Relaxed structures from a DFT study of the reaction N-SiH(NMe2)2* + NH2 → N-Si(NMe2)2* + NH3 (hydrogen abstraction by a radical; following N-H* + SiH(NMe2)3 → N-SiH(NMe2)2* + HNMe2; the grafted Si is bonded to one NH of the surface) on β-Si3N4(0001) with 6.0 NH2 and 6.0 NH per nm²

They can include metastable forms, forms that only their symmetry keeps from distorting, and reference structures, such as a clean host or a free molecule. Many lattices were held, and may come from another functional. Learned potentials proposed many of the starting structures, and made any amorphous part.

A slab (4 C, 59 H, 72 N and 46 Si atoms, net moment 1 μB), relaxed in r2SCAN+rVV10 with the first 60 atoms held:
181
Lattice="13.1581 0 0 -6.5791 11.3953 0 0 0 25" pbc="T T F"
H 10.907 0.976 6
H 6.859 1.361 6
H 1.971 1.461 6
H 4.328 4.775 6
H 0.28 5.159 6
H 8.55 5.26 6
H -2.251 8.573 6
H 6.859 8.958 6
H 1.971 9.058 6
H 4.546 1.866 6.36
H -0.657 2.727 6.36
H 9.268 3.005 6.359
H -2.033 5.664 6.36
H 5.922 6.525 6.36
H 2.69 6.803 6.359
H 4.546 9.463 6.36
H -0.657 10.323 6.36
H -3.89 10.602 6.359
N 8.772 0 7.197
Si 10.487 0.212 7.197
Si 7.731 1.378 7.197
Si 1.52 2.207 7.197
N -0.203 2.392 7.197
N 4.609 2.426 7.197
N 8.752 2.779 7.197
N 2.193 3.798 7.197
Si 3.908 4.011 7.197
Si 1.152 5.177 7.197
Si 8.099 6.006 7.197
N -1.97 6.225 7.197
N 6.376 6.19 7.197
N 2.173 6.577 7.197
N -4.386 7.597 7.197
Si -2.672 7.809 7.197
Si 7.731 8.975 7.197
Si 1.52 9.804 7.197
N -0.203 9.989 7.197
N 4.609 10.023 7.197
N -4.406 10.375 7.197
N 4.386 0 8.649
N 10.985 1.02 8.649
N 1.97 1.372 8.649
N 6.782 1.406 8.649
Si 5.059 1.591 8.649
Si -1.152 2.42 8.649
Si 9.251 3.586 8.649
N -2.193 3.798 8.649
N 4.406 4.818 8.649
N 0.203 5.205 8.649
N 8.549 5.171 8.649
Si -1.52 5.39 8.649
Si 5.427 6.218 8.649
Si 2.672 7.384 8.649
N 4.386 7.597 8.649
N -2.173 8.617 8.649
N 1.97 8.969 8.649
N 6.782 9.003 8.649
Si 5.059 9.188 8.649
Si -1.152 10.017 8.649
Si -3.908 11.183 8.649
Si 10.492 0.2 10.102
Si 7.737 1.39 10.104
Si 1.504 2.207 10.102
N -0.219 2.393 10.094
N 4.615 2.413 10.092
N 8.761 2.791 10.094
N 2.192 3.799 10.133
Si 3.913 3.998 10.1
Si 1.159 5.189 10.102
Si 8.087 6.006 10.103
N -1.961 6.213 10.094
N 6.361 6.188 10.094
N 2.183 6.59 10.095
N -4.386 7.597 10.131
Si -2.664 7.798 10.102
Si 7.738 8.987 10.1
Si 1.504 9.802 10.106
N -0.22 9.988 10.096
N 4.617 10.009 10.095
N -4.401 10.39 10.093
N 2.192 11.393 10.134
N 4.381 0 11.639
N 10.994 1.001 11.556
N 1.943 1.374 11.557
N 6.793 1.424 11.556
Si 5.074 1.584 11.55
Si -1.163 2.409 11.555
Si 9.249 3.6 11.555
N -2.19 3.801 11.643
N 4.411 4.798 11.555
N 0.217 5.225 11.558
N 8.534 5.173 11.556
Si -1.504 5.388 11.556
Si 5.419 6.202 11.555
Si 2.67 7.4 11.554
N 4.389 7.593 11.649
N -2.167 8.6 11.556
N 1.945 8.968 11.566
N 6.795 9.017 11.555
Si 5.076 9.181 11.554
Si -1.165 10.008 11.558
Si -3.915 11.199 11.554
N -0.163 2.426 12.94
N 4.54 2.44 12.928
N 8.767 2.718 12.932
N 6.425 6.217 12.937
N -2.013 6.252 12.939
N 2.198 6.511 12.943
N -0.164 10.031 12.939
N 4.552 10.042 12.933
N -4.402 10.32 12.936
Si 10.472 0.225 13.015
Si 7.717 1.368 13.028
Si 1.531 2.208 13.02
Si 3.893 4.015 13.012
Si 1.143 5.16 13.02
Si 8.121 6.003 13.02
Si -2.677 7.825 13.02
Si 7.729 8.957 13.014
Si 1.527 9.816 13.028
N 8.771 0.003 13.175
N 2.188 3.797 13.184
N -4.383 7.594 13.182
H 4.113 1.806 13.605
H 9.511 2.691 13.629
H -0.502 3.106 13.622
H -2.427 5.619 13.624
H 2.993 6.389 13.578
H 6.091 6.902 13.616
H 4.136 9.411 13.616
H -3.638 10.27 13.612
H -0.508 10.691 13.639
H 1.885 7.927 14.262
N 10.944 1.089 14.443
N 6.716 1.338 14.428
N 2.093 1.372 14.423
H 5.999 2.055 14.428
N 4.339 4.924 14.414
N 0.144 5.106 14.429
N 8.674 5.168 14.43
N -2.25 8.729 14.427
N 2.016 8.932 14.43
N 6.723 8.89 14.417
H 1.793 0.415 14.549
H 11.936 1.288 14.511
H 5.324 5.123 14.536
H 6.058 9.641 14.547
H 8.333 4.226 14.578
H -0.514 5.863 14.56
H -1.274 8.917 14.622
H 10.622 0.607 15.277
H 7.262 1.417 15.286
H 2.034 1.9 15.284
H 3.922 4.591 15.274
H 0.649 4.905 15.283
H 8.614 5.713 15.28
H -2.742 8.442 15.263
H 7.213 8.676 15.276
H 4.19 7.894 15.41
Si 1.839 9.413 16.072
H 9.524 2.219 16.241
C 4.175 7.907 16.5
H 8.862 0.856 16.844
N 8.758 1.871 16.812
H 4.336 6.878 16.849
H -1.172 7.664 16.801
N 0.282 9.2 16.793
H -1.594 10.173 16.772
H -0.19 11.241 16.82
H 0.51 7.12 16.935
H 5.027 8.511 16.852
N 2.912 8.415 16.994
C -0.19 7.903 17.236
C -0.583 10.292 17.189
H 8.899 2.216 17.755
H -0.298 7.86 18.333
H -0.679 10.356 18.286
C 2.853 8.414 18.443
H 2.902 7.387 18.83
H 1.922 8.868 18.788
H 3.693 8.973 18.883

A slab (4 C, 56 H, 71 N and 46 Si atoms, net moment 1 μB), relaxed in r2SCAN+rVV10 with the first 60 atoms held:
177
Lattice="13.1581 0 0 -6.5791 11.3953 0 0 0 25" pbc="T T F"
H 10.907 0.976 6
H 6.859 1.361 6
H 1.971 1.461 6
H 4.328 4.775 6
H 0.28 5.159 6
H 8.55 5.26 6
H -2.251 8.573 6
H 6.859 8.958 6
H 1.971 9.058 6
H 4.546 1.866 6.36
H -0.657 2.727 6.36
H 9.269 3.005 6.359
H -2.033 5.664 6.36
H 5.922 6.525 6.36
H 2.689 6.803 6.359
H 4.546 9.463 6.36
H -0.657 10.323 6.36
H -3.89 10.602 6.359
N 8.772 0 7.197
Si 10.487 0.212 7.197
Si 7.731 1.379 7.197
Si 1.52 2.207 7.197
N -0.203 2.392 7.197
N 4.609 2.426 7.197
N 8.752 2.779 7.197
N 2.193 3.798 7.197
Si 3.908 4.011 7.197
Si 1.152 5.177 7.197
Si 8.099 6.006 7.197
N -1.97 6.225 7.197
N 6.376 6.191 7.197
N 2.173 6.577 7.197
N -4.386 7.597 7.197
Si -2.672 7.809 7.197
Si 7.731 8.975 7.197
Si 1.52 9.804 7.197
N -0.203 9.989 7.197
N 4.609 10.023 7.197
N -4.406 10.375 7.197
N 4.386 0 8.649
N 10.985 1.02 8.649
N 1.97 1.372 8.649
N 6.783 1.406 8.649
Si 5.059 1.591 8.649
Si -1.152 2.42 8.649
Si 9.251 3.586 8.649
N -2.193 3.799 8.649
N 4.406 4.818 8.649
N 0.203 5.205 8.649
N 8.549 5.171 8.649
Si -1.52 5.389 8.649
Si 5.427 6.218 8.649
Si 2.672 7.384 8.649
N 4.386 7.597 8.649
N -2.173 8.617 8.649
N 1.97 8.969 8.649
N 6.782 9.003 8.649
Si 5.059 9.188 8.649
Si -1.152 10.017 8.649
Si -3.908 11.183 8.649
Si 10.492 0.201 10.1
Si 7.739 1.389 10.101
Si 1.506 2.209 10.101
N -0.219 2.394 10.093
N 4.617 2.413 10.094
N 8.76 2.792 10.094
N 2.192 3.8 10.131
Si 3.913 3.998 10.1
Si 1.158 5.19 10.103
Si 8.085 6.006 10.102
N -1.962 6.211 10.094
N 6.36 6.19 10.095
N 2.182 6.592 10.097
N -4.386 7.596 10.13
Si -2.666 7.796 10.1
Si 7.739 8.987 10.1
Si 1.506 9.803 10.104
N -0.219 9.986 10.094
N 4.616 10.01 10.094
N -4.4 10.39 10.094
N 2.193 11.393 10.129
N 4.385 0 11.645
N 10.99 1.006 11.551
N 1.953 1.378 11.555
N 6.796 1.418 11.552
Si 5.079 1.587 11.555
Si -1.163 2.411 11.554
Si 9.243 3.599 11.559
N 10.963 3.799 11.647
N 4.408 4.803 11.554
N 0.215 5.224 11.558
N 8.529 5.173 11.556
Si -1.507 5.386 11.556
Si 5.416 6.205 11.555
Si 2.667 7.401 11.559
N -2.172 8.6 11.553
N 1.949 8.971 11.563
N 6.794 9.015 11.553
Si 5.076 9.186 11.553
Si -1.166 10.005 11.553
Si -3.913 11.2 11.555
N 4.386 7.598 11.654
N -0.154 2.428 12.933
N 4.57 2.455 12.936
N 8.742 2.728 12.942
N 6.419 6.214 12.939
N -2.022 6.252 12.937
N 2.181 6.526 12.95
N -0.163 10.014 12.935
N 4.566 10.06 12.931
N -4.408 10.323 12.936
Si 10.476 0.239 13.017
Si 7.716 1.364 13.023
Si 1.539 2.212 13.017
Si 3.9 4.021 13.015
Si 1.143 5.163 13.02
Si 8.114 6.004 13.019
Si -2.69 7.824 13.012
Si 7.722 8.962 13.015
Si 1.53 9.813 13.023
N 8.772 0.001 13.167
N 2.195 3.802 13.181
N 8.765 7.596 13.178
H 4.172 1.822 13.63
H 9.495 2.676 13.63
H -0.497 3.101 13.62
H -2.444 5.618 13.617
H 2.964 6.428 13.6
H 6.085 6.9 13.616
H 4.196 9.427 13.636
H -3.65 10.273 13.618
H -0.499 10.706 13.609
N 10.913 1.15 14.418
N 6.729 1.252 14.424
N 2.1 1.378 14.424
N 4.336 4.929 14.42
N 0.14 5.096 14.425
N 8.679 5.178 14.426
N -2.251 8.737 14.41
N 6.718 8.89 14.422
H 11.898 1.353 14.53
H -0.531 5.844 14.546
H 1.843 8.001 14.476
H -1.273 8.97 14.512
N 1.997 9.007 14.483
H 1.783 0.426 14.552
H 8.381 4.222 14.567
H 5.319 5.124 14.563
H 6.071 9.651 14.584
H 6.083 1.987 14.667
H 7.143 0.782 15.221
H 10.529 0.729 15.261
H 2.022 1.91 15.281
H 3.887 4.623 15.273
H 0.637 4.904 15.285
H 8.635 5.715 15.282
H -2.65 8.408 15.279
H 7.21 8.643 15.271
H 4.201 7.626 15.445
Si 2.441 9.775 15.954
H -0.17 8.955 16.358
C 4.185 7.703 16.534
H -0.99 10.514 16.591
N 1.122 10.553 16.758
H 4.087 6.688 16.942
H 5.162 8.097 16.859
C -0.154 9.885 16.933
N 3.089 8.538 16.986
H 8.834 0.788 17.417
H 7.079 1.051 17.453
C 7.873 0.307 17.62
H -0.333 9.628 17.99
C 3.084 8.699 18.426
H 7.843 0.039 18.689
H 2.242 9.32 18.737
H 4.012 9.161 18.799
H 2.986 7.72 18.914

A slab (4 C, 56 H, 71 N and 46 Si atoms, net moment 1 μB), relaxed in r2SCAN+rVV10 with the first 60 atoms held:
177
Lattice="13.1581 0 0 -6.5791 11.3953 0 0 0 25" pbc="T T F"
H 10.907 0.976 6
H 6.859 1.361 6
H 1.971 1.461 6
H 4.328 4.775 6
H 0.28 5.159 6
H 8.55 5.26 6
H -2.251 8.573 6
H 6.859 8.958 6
H 1.971 9.058 6
H 4.546 1.866 6.36
H -0.657 2.727 6.36
H 9.269 3.005 6.359
H -2.033 5.664 6.36
H 5.922 6.525 6.36
H 2.689 6.803 6.359
H 4.546 9.463 6.36
H -0.657 10.323 6.36
H -3.89 10.602 6.359
N 8.772 0 7.197
Si 10.487 0.212 7.197
Si 7.731 1.379 7.197
Si 1.52 2.207 7.197
N -0.203 2.392 7.197
N 4.609 2.426 7.197
N 8.752 2.779 7.197
N 2.193 3.798 7.197
Si 3.908 4.011 7.197
Si 1.152 5.177 7.197
Si 8.099 6.006 7.197
N -1.97 6.225 7.197
N 6.376 6.191 7.197
N 2.173 6.577 7.197
N -4.386 7.597 7.197
Si -2.672 7.809 7.197
Si 7.731 8.975 7.197
Si 1.52 9.804 7.197
N -0.203 9.989 7.197
N 4.609 10.023 7.197
N -4.406 10.375 7.197
N 4.386 0 8.649
N 10.985 1.02 8.649
N 1.97 1.372 8.649
N 6.783 1.406 8.649
Si 5.059 1.591 8.649
Si -1.152 2.42 8.649
Si 9.251 3.586 8.649
N -2.193 3.799 8.649
N 4.406 4.818 8.649
N 0.203 5.205 8.649
N 8.549 5.171 8.649
Si -1.52 5.389 8.649
Si 5.427 6.218 8.649
Si 2.672 7.384 8.649
N 4.386 7.597 8.649
N -2.173 8.617 8.649
N 1.97 8.969 8.649
N 6.782 9.003 8.649
Si 5.059 9.188 8.649
Si -1.152 10.017 8.649
Si -3.908 11.183 8.649
Si 10.492 0.201 10.1
Si 7.739 1.389 10.1
Si 1.506 2.208 10.101
N -0.218 2.394 10.093
N 4.616 2.413 10.093
N 8.76 2.791 10.094
N 2.192 3.8 10.132
Si 3.913 3.998 10.1
Si 1.158 5.191 10.103
Si 8.085 6.006 10.101
N -1.961 6.211 10.094
N 6.36 6.19 10.094
N 2.182 6.592 10.097
N -4.386 7.596 10.131
Si -2.665 7.796 10.1
Si 7.739 8.987 10.101
Si 1.506 9.803 10.104
N -0.219 9.986 10.094
N 4.617 10.01 10.094
N -4.401 10.39 10.094
N 2.193 11.393 10.13
N 6.796 1.417 11.55
N 10.99 1.006 11.55
N 1.951 1.377 11.556
Si 5.078 1.584 11.553
Si -1.163 2.411 11.554
Si 9.244 3.6 11.557
N -2.195 3.799 11.647
N 4.41 4.802 11.553
N 0.216 5.225 11.559
N 8.53 5.174 11.555
Si -1.506 5.386 11.556
Si 5.417 6.205 11.555
Si 2.668 7.401 11.559
N -2.171 8.599 11.554
N 1.949 8.971 11.564
N 6.794 9.014 11.554
Si 5.076 9.185 11.553
Si -1.166 10.005 11.552
Si -3.914 11.199 11.556
N -2.195 11.394 11.644
N 4.387 7.597 11.653
N -0.155 2.429 12.933
N 4.567 2.449 12.932
N 8.744 2.728 12.939
N 6.42 6.215 12.938
N -2.023 6.25 12.937
N 2.184 6.525 12.95
N -0.163 10.019 12.934
N 4.567 10.059 12.929
N -4.409 10.323 12.938
Si 10.477 0.238 13.016
Si 7.717 1.365 13.02
Si 1.538 2.212 13.018
Si 3.902 4.016 13.011
Si 1.145 5.162 13.021
Si 8.115 6.004 13.018
Si -2.689 7.823 13.014
Si 7.72 8.96 13.018
Si 1.53 9.816 13.024
N 8.773 0.003 13.167
N 2.196 3.802 13.181
N 8.766 7.595 13.182
H 4.171 1.817 13.628
H 9.497 2.676 13.628
H -0.495 3.106 13.618
H -2.448 5.615 13.615
H 2.969 6.425 13.597
H 6.083 6.897 13.618
H 4.22 9.428 13.647
H -3.649 10.272 13.619
H -0.499 10.71 13.608
N 10.917 1.146 14.417
N 6.728 1.26 14.42
N 2.098 1.379 14.425
N 4.35 4.917 14.417
N 0.142 5.098 14.425
N 8.682 5.174 14.422
N -2.245 8.735 14.411
N 6.716 8.89 14.428
H 1.784 0.425 14.549
H 11.903 1.353 14.519
H 5.335 5.108 14.545
H -0.534 5.842 14.539
H 1.812 8 14.47
H -1.265 8.967 14.503
N 1.977 9.005 14.486
H 8.382 4.219 14.565
H 6.088 9.666 14.593
H 6.088 2.002 14.656
H 7.162 0.813 15.22
H 10.547 0.718 15.262
H 2.01 1.91 15.282
H 3.921 4.587 15.272
H 0.641 4.92 15.287
H 8.655 5.711 15.279
H -2.636 8.403 15.282
H 7.219 8.647 15.272
H 3.945 7.387 15.514
Si 2.448 9.73 15.969
H -0.249 9.218 16.337
C 3.858 7.425 16.602
H -0.901 10.848 16.597
N 1.207 10.672 16.723
H 3.55 6.428 16.949
C -0.127 10.135 16.919
H 4.861 7.624 17.013
N 2.894 8.423 17.018
H 9.095 0.767 17.393
H 7.386 1.242 17.386
C 8.079 0.408 17.577
H -0.313 9.887 17.977
C 2.825 8.555 18.458
H 7.994 0.157 18.647
H 2.073 9.294 18.739
H 2.543 7.594 18.91
H 3.788 8.855 18.9

A slab (4 C, 56 H, 71 N and 46 Si atoms, net moment 1 μB), relaxed in r2SCAN+rVV10 with the first 60 atoms held:
177
Lattice="13.1581 0 0 -6.5791 11.3953 0 0 0 25" pbc="T T F"
H 10.907 0.976 6
H 6.859 1.361 6
H 1.971 1.461 6
H 4.328 4.775 6
H 0.28 5.159 6
H 8.55 5.26 6
H -2.251 8.573 6
H 6.859 8.958 6
H 1.971 9.058 6
H 4.546 1.866 6.36
H -0.657 2.727 6.36
H 9.269 3.005 6.359
H -2.033 5.664 6.36
H 5.922 6.525 6.36
H 2.689 6.803 6.359
H 4.546 9.463 6.36
H -0.657 10.323 6.36
H -3.89 10.602 6.359
N 8.772 0 7.197
Si 10.487 0.212 7.197
Si 7.731 1.379 7.197
Si 1.52 2.207 7.197
N -0.203 2.392 7.197
N 4.609 2.426 7.197
N 8.752 2.779 7.197
N 2.193 3.798 7.197
Si 3.908 4.011 7.197
Si 1.152 5.177 7.197
Si 8.099 6.006 7.197
N -1.97 6.225 7.197
N 6.376 6.191 7.197
N 2.173 6.577 7.197
N -4.386 7.597 7.197
Si -2.672 7.809 7.197
Si 7.731 8.975 7.197
Si 1.52 9.804 7.197
N -0.203 9.989 7.197
N 4.609 10.023 7.197
N -4.406 10.375 7.197
N 4.386 0 8.649
N 10.985 1.02 8.649
N 1.97 1.372 8.649
N 6.783 1.406 8.649
Si 5.059 1.591 8.649
Si -1.152 2.42 8.649
Si 9.251 3.586 8.649
N -2.193 3.799 8.649
N 4.406 4.818 8.649
N 0.203 5.205 8.649
N 8.549 5.171 8.649
Si -1.52 5.389 8.649
Si 5.427 6.218 8.649
Si 2.672 7.384 8.649
N 4.386 7.597 8.649
N -2.173 8.617 8.649
N 1.97 8.969 8.649
N 6.782 9.003 8.649
Si 5.059 9.188 8.649
Si -1.152 10.017 8.649
Si -3.908 11.183 8.649
Si 10.492 0.201 10.101
Si 7.739 1.389 10.101
Si 1.505 2.208 10.101
N -0.219 2.393 10.093
N 4.617 2.413 10.094
N 8.76 2.792 10.094
N 2.192 3.799 10.132
Si 3.913 3.998 10.1
Si 1.158 5.19 10.103
Si 8.085 6.006 10.102
N -1.962 6.211 10.094
N 6.36 6.19 10.094
N 2.181 6.592 10.097
N -4.387 7.596 10.131
Si -2.666 7.796 10.1
Si 7.738 8.987 10.101
Si 1.506 9.803 10.104
N -0.219 9.986 10.094
N 4.616 10.01 10.093
N -4.401 10.39 10.094
N 2.193 11.393 10.13
N 6.796 1.417 11.55
N 4.383 -0.001 11.643
N 10.989 1.005 11.552
N 1.951 1.377 11.556
Si 5.078 1.584 11.554
Si -1.164 2.41 11.555
Si 9.243 3.599 11.558
N 10.963 3.799 11.647
N 4.409 4.802 11.553
N 0.215 5.223 11.558
N 8.53 5.174 11.555
Si -1.507 5.386 11.556
Si 5.416 6.205 11.555
Si 2.667 7.4 11.559
N -2.173 8.599 11.553
N 1.948 8.97 11.563
N 6.793 9.014 11.554
Si 5.075 9.184 11.552
Si -1.167 10.004 11.552
Si -3.914 11.199 11.556
N 4.386 7.596 11.653
N -0.156 2.427 12.934
N 4.566 2.451 12.932
N 8.743 2.726 12.939
N 6.42 6.214 12.938
N -2.02 6.252 12.937
N 2.18 6.525 12.948
N -0.165 10.014 12.934
N 4.562 10.057 12.929
N -4.41 10.323 12.937
Si 10.475 0.237 13.017
Si 7.715 1.363 13.021
Si 1.538 2.211 13.018
Si 3.9 4.018 13.012
Si 1.144 5.162 13.02
Si 8.115 6.004 13.019
Si -2.689 7.823 13.014
Si 7.72 8.96 13.017
Si 1.527 9.812 13.023
N 8.771 0 13.171
N 2.195 3.801 13.181
N 8.765 7.596 13.183
H 4.172 1.817 13.628
H 9.494 2.677 13.63
H -0.498 3.101 13.62
H -2.439 5.617 13.619
H 2.959 6.431 13.602
H 6.083 6.896 13.619
H 4.201 9.423 13.636
H -3.65 10.274 13.618
H -0.504 10.703 13.608
N 10.917 1.143 14.42
N 6.725 1.258 14.417
N 2.098 1.379 14.426
N 4.346 4.919 14.418
N 0.143 5.094 14.427
N 8.682 5.173 14.423
N -2.248 8.736 14.413
N 6.712 8.894 14.425
H 11.903 1.344 14.526
H 5.332 5.11 14.546
H 1.8 8.003 14.492
H -1.268 8.96 14.519
N 1.98 9.005 14.485
H 1.778 0.429 14.557
H 8.381 4.219 14.566
H -0.521 5.846 14.559
H 6.069 9.662 14.572
H 6.083 1.996 14.658
H 7.138 0.781 15.211
H 10.543 0.712 15.263
H 2.021 1.916 15.281
H 3.918 4.59 15.274
H 0.644 4.891 15.283
H 8.654 5.709 15.279
H -2.656 8.414 15.28
H 7.211 8.671 15.277
H 3.949 7.421 15.525
Si 2.445 9.761 15.955
H -0.214 9.154 16.424
C 3.864 7.466 16.612
H -0.928 10.766 16.634
N 1.186 10.688 16.703
H 3.547 6.473 16.966
H 4.87 7.657 17.021
N 2.912 8.477 17.021
C -0.116 10.1 16.963
H 8.993 0.908 17.226
H 7.255 1.231 17.357
C 8.033 0.468 17.508
H -0.261 9.892 18.036
C 2.836 8.629 18.459
H 8.063 0.245 18.588
H 2.076 9.366 18.722
H 2.559 7.674 18.926
H 3.796 8.944 18.9

A slab (4 C, 56 H, 71 N and 46 Si atoms, net moment 1 μB), relaxed in r2SCAN+rVV10 with the first 60 atoms held:
177
Lattice="13.1581 0 0 -6.5791 11.3953 0 0 0 25" pbc="T T F"
H 10.907 0.976 6
H 6.859 1.361 6
H 1.971 1.461 6
H 4.328 4.775 6
H 0.28 5.159 6
H 8.55 5.26 6
H -2.251 8.573 6
H 6.859 8.958 6
H 1.971 9.058 6
H 4.546 1.866 6.36
H -0.657 2.727 6.36
H 9.269 3.005 6.359
H -2.033 5.664 6.36
H 5.922 6.525 6.36
H 2.689 6.803 6.359
H 4.546 9.463 6.36
H -0.657 10.323 6.36
H -3.89 10.602 6.359
N 8.772 0 7.197
Si 10.487 0.212 7.197
Si 7.731 1.379 7.197
Si 1.52 2.207 7.197
N -0.203 2.392 7.197
N 4.609 2.426 7.197
N 8.752 2.779 7.197
N 2.193 3.798 7.197
Si 3.908 4.011 7.197
Si 1.152 5.177 7.197
Si 8.099 6.006 7.197
N -1.97 6.225 7.197
N 6.376 6.191 7.197
N 2.173 6.577 7.197
N -4.386 7.597 7.197
Si -2.672 7.809 7.197
Si 7.731 8.975 7.197
Si 1.52 9.804 7.197
N -0.203 9.989 7.197
N 4.609 10.023 7.197
N -4.406 10.375 7.197
N 4.386 0 8.649
N 10.985 1.02 8.649
N 1.97 1.372 8.649
N 6.783 1.406 8.649
Si 5.059 1.591 8.649
Si -1.152 2.42 8.649
Si 9.251 3.586 8.649
N -2.193 3.799 8.649
N 4.406 4.818 8.649
N 0.203 5.205 8.649
N 8.549 5.171 8.649
Si -1.52 5.389 8.649
Si 5.427 6.218 8.649
Si 2.672 7.384 8.649
N 4.386 7.597 8.649
N -2.173 8.617 8.649
N 1.97 8.969 8.649
N 6.782 9.003 8.649
Si 5.059 9.188 8.649
Si -1.152 10.017 8.649
Si -3.908 11.183 8.649
Si 10.493 0.2 10.102
Si 7.739 1.389 10.101
Si 1.505 2.208 10.101
N -0.22 2.392 10.095
N 4.617 2.414 10.094
N 8.761 2.791 10.094
N 2.193 3.799 10.132
Si 3.914 3.998 10.101
Si 1.159 5.189 10.101
Si 8.087 6.007 10.101
N -1.961 6.212 10.095
N 6.361 6.189 10.094
N 2.183 6.589 10.094
N -4.386 7.597 10.13
Si -2.665 7.797 10.101
Si 7.739 8.988 10.1
Si 1.505 9.802 10.103
N -0.219 9.988 10.094
N 4.617 10.009 10.095
N -4.4 10.39 10.093
N 2.193 11.393 10.13
N 4.383 0.003 11.64
N 10.99 1.001 11.557
N 1.95 1.377 11.556
N 6.794 1.421 11.552
Si 5.077 1.587 11.554
Si -1.163 2.407 11.558
Si 9.247 3.601 11.556
N -2.192 3.799 11.649
N 4.412 4.8 11.556
N 0.218 5.222 11.557
N 8.535 5.176 11.554
Si -1.504 5.387 11.557
Si 5.42 6.204 11.556
Si 2.671 7.399 11.553
N -2.17 8.602 11.552
N 1.948 8.967 11.56
N 6.796 9.019 11.555
Si 5.077 9.184 11.555
Si -1.167 10.008 11.553
Si -3.913 11.201 11.553
N 4.389 7.596 11.651
N -0.159 2.417 12.941
N 4.571 2.45 12.94
N 8.749 2.726 12.936
N 6.427 6.219 12.937
N -2.009 6.256 12.939
N 2.196 6.512 12.942
N -0.166 10.02 12.932
N 4.558 10.05 12.936
N -4.402 10.325 12.936
Si 10.469 0.229 13.02
Si 7.719 1.364 13.017
Si 1.536 2.206 13.02
Si 3.901 4.018 13.016
Si 1.146 5.156 13.018
Si 8.123 6.009 13.017
Si -2.675 7.829 13.019
Si 7.73 8.961 13.013
Si 1.525 9.811 13.019
N 8.766 0 13.163
N 2.195 3.796 13.182
N -4.382 7.599 13.178
H 4.163 1.816 13.628
H 9.504 2.679 13.623
H -0.503 3.088 13.628
H -2.426 5.625 13.625
H 2.99 6.393 13.577
H 6.093 6.906 13.614
H 4.151 9.42 13.625
H -3.639 10.275 13.613
H -0.52 10.669 13.635
H 1.888 7.933 14.276
N 10.893 1.119 14.436
N 6.738 1.284 14.434
N 2.102 1.375 14.426
N 4.335 4.937 14.416
N 0.146 5.095 14.425
N 8.685 5.177 14.423
N -2.256 8.732 14.429
N 2.01 8.941 14.43
N 6.726 8.893 14.418
H 5.317 5.145 14.546
H 1.793 0.421 14.554
H 11.871 1.318 14.598
H 6.093 2.04 14.619
H 8.377 4.224 14.559
H -0.516 5.848 14.561
H -1.281 8.906 14.647
H 6.07 9.651 14.554
H 10.427 0.797 15.276
H 7.252 1.007 15.263
H 2.03 1.908 15.283
H 3.904 4.621 15.276
H 0.642 4.878 15.28
H 8.633 5.712 15.28
H -2.765 8.446 15.255
H 7.219 8.675 15.275
H 4.227 8.081 15.471
Si 1.769 9.468 16.048
C 4.202 8.156 16.558
H 0.539 7.068 16.684
H -1.169 7.536 16.748
N 0.209 9.138 16.729
H 4.999 8.847 16.878
H -1.701 10.021 16.908
H 4.444 7.165 16.969
N 2.897 8.583 17.016
H -0.337 11.143 16.982
C -0.162 7.79 17.112
C -0.673 10.146 17.276
H -0.162 7.656 18.207
H -0.707 10.108 18.378
C 2.808 8.632 18.462
H 1.829 9.006 18.771
H 2.946 7.63 18.892
H 3.578 9.286 18.898
